Relaxed structures from a DFT study of ring-C6 adsorbed on Si-terminated IrSi(011) (axes b < a < c)

They can include metastable forms and reference structures, such as a clean host or a free molecule. Learned potentials proposed many of the starting structures, and made any amorphous part.

A slab (C6Ir48Si48), relaxed in rev-vdW-DF2 with the first 48 atoms held:
102
Lattice="13.176 0 0 -5.5698 11.9409 0 0 0 22.5" pbc="T T F"
Si 6.923 2.416 6
Si -0.296 2.818 6
Si 2.237 5.401 6
Si 8.194 5.803 6
Si -2.449 8.386 6
Si 3.507 8.788 6
Si 6.04 11.371 6
Si -1.179 11.774 6
Ir 0.398 0.6 6.788
Ir 4.62 2.107 6.788
Ir 8.888 3.585 6.788
Ir -0.066 5.092 6.788
Ir 4.201 6.571 6.788
Ir 8.423 8.078 6.788
Ir -0.485 9.556 6.788
Ir 3.737 11.063 6.788
Ir 6.696 0.194 7.05
Ir 10.963 1.672 7.05
Ir 2.009 3.179 7.05
Ir 6.277 4.657 7.05
Ir -2.677 6.164 7.05
Ir 1.59 7.643 7.05
Ir 5.812 9.15 7.05
Ir -3.096 10.628 7.05
Si 2.703 0.961 7.837
Si 8.66 1.364 7.837
Si 11.193 3.947 7.837
Si 3.973 4.349 7.837
Si 6.506 6.932 7.837
Si -0.713 7.334 7.837
Si 1.82 9.917 7.837
Si 7.777 10.319 7.837
Si 12.434 0.724 8.916
Si 5.215 1.126 8.916
Si 7.747 3.709 8.916
Si 0.528 4.111 8.916
Si 3.061 6.694 8.916
Si 9.018 7.096 8.916
Si -1.625 9.68 8.916
Si 4.331 10.082 8.916
Ir 10.131 0.415 9.704
Ir 1.222 1.894 9.704
Ir 5.444 3.401 9.704
Ir 9.712 4.879 9.704
Ir 0.758 6.386 9.704
Ir 5.025 7.864 9.704
Ir -3.929 9.371 9.704
Ir 0.339 10.849 9.704
Ir 7.508 1.479 9.946
Ir -1.373 2.976 9.909
Ir 2.831 4.477 9.914
Ir -1.862 7.466 9.93
Ir 2.453 8.951 9.912
Ir 6.628 10.451 9.919
Ir 7.129 6.015 9.997
Ir -2.275 11.919 9.962
Si 0.199 8.621 10.622
Si 3.503 2.272 10.73
Si 9.503 2.638 10.699
Si -1.138 5.234 10.739
Si 4.811 5.637 10.734
Si -4.567 11.601 10.714
Si 7.256 8.284 10.799
Si 2.594 11.22 10.779
Si -3.429 8.432 11.759
Si -0.801 10.989 11.822
Si 0.088 2.113 11.866
Si 6.1 2.368 11.904
Si 8.515 4.992 11.861
Si 1.435 5.45 11.861
Si 3.907 8.061 11.894
Si 5.202 11.319 11.894
Ir 10.955 1.737 12.486
Ir 1.541 7.801 12.534
Ir -1.171 8.609 12.489
Ir 2.125 3.23 12.577
Ir 6.239 4.741 12.576
Ir -2.673 6.054 12.566
Ir 6.726 0.097 12.702
Ir 5.965 9.152 12.701
Ir 4.14 1.269 12.762
Ir 8.335 2.744 12.752
Ir -0.491 4.329 12.828
Ir 3.661 5.815 12.784
Ir 3.254 10.225 12.793
Ir -2.987 10.713 12.786
Ir 7.487 11.786 12.759
Ir 8.032 7.198 12.904
Si 9.046 0.531 13.418
Si 1.805 1.023 13.425
Si 4.376 3.537 13.417
Si 10.353 3.857 13.394
Si 5.641 6.936 13.476
Si -0.075 6.528 13.668
Si 8.011 9.715 13.734
Si 0.69 9.79 13.68
C -2.634 7.07 14.322
C 9.342 7.74 14.503
C -2.495 9.77 14.536
C -1.336 7.631 14.576
C -1.212 9.094 14.598
C -3.767 9.131 14.821

A slab (C6Ir48Si48), relaxed in rev-vdW-DF2 with the first 48 atoms held:
102
Lattice="13.176 0 0 -5.5698 11.9409 0 0 0 22.5" pbc="T T F"
Si 6.923 2.416 6
Si -0.296 2.818 6
Si 2.237 5.401 6
Si 8.194 5.803 6
Si -2.449 8.386 6
Si 3.507 8.788 6
Si 6.04 11.371 6
Si -1.179 11.774 6
Ir 0.398 0.6 6.788
Ir 4.62 2.107 6.788
Ir 8.888 3.585 6.788
Ir -0.066 5.092 6.788
Ir 4.201 6.571 6.788
Ir 8.423 8.078 6.788
Ir -0.485 9.556 6.788
Ir 3.737 11.063 6.788
Ir 6.696 0.194 7.05
Ir 10.963 1.672 7.05
Ir 2.009 3.179 7.05
Ir 6.277 4.657 7.05
Ir -2.677 6.164 7.05
Ir 1.59 7.643 7.05
Ir 5.812 9.15 7.05
Ir -3.096 10.628 7.05
Si 2.703 0.961 7.837
Si 8.66 1.364 7.837
Si 11.193 3.947 7.837
Si 3.973 4.349 7.837
Si 6.506 6.932 7.837
Si -0.713 7.334 7.837
Si 1.82 9.917 7.837
Si 7.777 10.319 7.837
Si 12.434 0.724 8.916
Si 5.215 1.126 8.916
Si 7.747 3.709 8.916
Si 0.528 4.111 8.916
Si 3.061 6.694 8.916
Si 9.018 7.096 8.916
Si -1.625 9.68 8.916
Si 4.331 10.082 8.916
Ir 10.131 0.415 9.704
Ir 1.222 1.894 9.704
Ir 5.444 3.401 9.704
Ir 9.712 4.879 9.704
Ir 0.758 6.386 9.704
Ir 5.025 7.864 9.704
Ir -3.929 9.371 9.704
Ir 0.339 10.849 9.704
Ir 7.522 1.506 9.909
Ir -1.378 2.961 9.93
Ir 7.106 5.951 9.914
Ir -1.856 7.499 9.912
Ir 2.412 8.922 9.946
Ir -2.261 11.917 9.918
Ir 2.832 4.469 9.962
Ir 6.682 10.496 9.997
Si -1.203 5.317 10.622
Si 3.513 2.258 10.714
Si 9.469 2.674 10.739
Si 4.822 5.628 10.729
Si 7.32 8.235 10.734
Si 2.619 11.22 10.698
Si 0.14 8.586 10.779
Si -4.492 11.571 10.797
Si 0.161 1.949 11.759
Si 1.366 5.412 11.822
Si 6.122 2.464 11.866
Si 8.576 5.096 11.86
Si 3.811 8.021 11.904
Si -3.278 8.439 11.893
Si -0.872 10.991 11.893
Si 5.169 11.319 11.861
Ir 6.758 0.213 12.486
Ir -0.634 4.07 12.489
Ir -2.513 6.186 12.534
Ir 10.862 1.629 12.566
Ir 6.273 4.782 12.576
Ir 5.903 9.15 12.575
Ir 1.489 7.629 12.703
Ir -3.16 10.765 12.697
Ir 4.154 1.318 12.758
Ir 8.376 2.877 12.828
Ir 2.04 3.314 12.786
Ir 3.644 5.78 12.761
Ir 7.966 7.267 12.784
Ir -1.04 8.763 12.792
Ir 3.208 10.206 12.752
Ir 7.373 11.814 12.905
Si 8.934 0.564 13.395
Si 4.408 3.56 13.424
Si 5.6 6.952 13.416
Si 0.902 9.914 13.418
Si 8.145 9.535 13.475
Si 2.054 0.919 13.731
Si 10.191 4.184 13.668
Si -0.35 6.255 13.68
C 11.765 2.094 14.322
C -0.296 1.29 14.502
C 0.977 3.361 14.536
C -1.452 3.508 14.576
C -0.178 4.239 14.598
C 0.936 1.938 14.822

A slab (C6Ir48Si48), relaxed in rev-vdW-DF2 with the first 48 atoms held:
102
Lattice="13.176 0 0 -5.5698 11.9409 0 0 0 22.5" pbc="T T F"
Si 6.923 2.416 6
Si -0.296 2.818 6
Si 2.237 5.401 6
Si 8.194 5.803 6
Si -2.449 8.386 6
Si 3.507 8.788 6
Si 6.04 11.371 6
Si -1.179 11.774 6
Ir 0.398 0.6 6.788
Ir 4.62 2.107 6.788
Ir 8.888 3.585 6.788
Ir -0.066 5.092 6.788
Ir 4.201 6.571 6.788
Ir 8.423 8.078 6.788
Ir -0.485 9.556 6.788
Ir 3.737 11.063 6.788
Ir 6.696 0.194 7.05
Ir 10.963 1.672 7.05
Ir 2.009 3.179 7.05
Ir 6.277 4.657 7.05
Ir -2.677 6.164 7.05
Ir 1.59 7.643 7.05
Ir 5.812 9.15 7.05
Ir -3.096 10.628 7.05
Si 2.703 0.961 7.837
Si 8.66 1.364 7.837
Si 11.193 3.947 7.837
Si 3.973 4.349 7.837
Si 6.506 6.932 7.837
Si -0.713 7.334 7.837
Si 1.82 9.917 7.837
Si 7.777 10.319 7.837
Si 12.434 0.724 8.916
Si 5.215 1.126 8.916
Si 7.747 3.709 8.916
Si 0.528 4.111 8.916
Si 3.061 6.694 8.916
Si 9.018 7.096 8.916
Si -1.625 9.68 8.916
Si 4.331 10.082 8.916
Ir 10.131 0.415 9.704
Ir 1.222 1.894 9.704
Ir 5.444 3.401 9.704
Ir 9.712 4.879 9.704
Ir 0.758 6.386 9.704
Ir 5.025 7.864 9.704
Ir -3.929 9.371 9.704
Ir 0.339 10.849 9.704
Ir 7.517 1.51 9.9
Ir 2.846 4.497 9.929
Ir 7.101 5.937 9.932
Ir -1.859 7.457 9.903
Ir 6.667 10.512 9.944
Ir -2.247 11.925 9.921
Ir 11.771 2.94 9.998
Ir 2.423 8.951 9.952
Si 3.52 2.278 10.711
Si -1.165 5.25 10.713
Si 7.345 8.226 10.666
Si 0.116 8.598 10.729
Si 2.609 11.259 10.684
Si -4.488 11.592 10.668
Si 9.484 2.626 10.765
Si 4.831 5.59 10.815
Si 3.818 7.923 11.812
Si -3.33 8.341 11.85
Si 5.084 11.474 11.786
Si 0.002 2.014 11.891
Si 6.129 2.462 11.886
Si 8.531 5.016 11.899
Si 1.45 5.387 11.908
Si -0.87 10.982 11.871
Ir 5.81 9.184 12.28
Ir 6.772 0.166 12.502
Ir 2.101 3.146 12.548
Ir -2.596 6.148 12.519
Ir 6.243 4.733 12.649
Ir 1.509 7.686 12.595
Ir -3.198 10.655 12.567
Ir 4.157 1.26 12.728
Ir -0.561 4.213 12.74
Ir 7.844 7.227 12.728
Ir 3.181 10.026 12.702
Ir 7.38 11.661 12.704
Ir 8.38 2.769 12.836
Ir -1.078 8.749 12.761
Ir 3.711 5.853 12.902
Ir 10.966 1.606 13.02
Si 1.854 0.903 13.356
Si 4.359 3.531 13.429
Si -0.341 6.482 13.407
Si 0.88 9.927 13.433
Si 10.322 3.947 13.47
Si 8.791 0.531 13.653
Si 5.599 7.254 13.725
Si 8.272 9.35 13.65
C 5.484 9.262 14.436
C 4.3 10.103 14.45
C 6.758 10.019 14.606
C 6.693 11.429 14.634
C 11.111 0.257 14.655
C 4.306 11.482 14.816
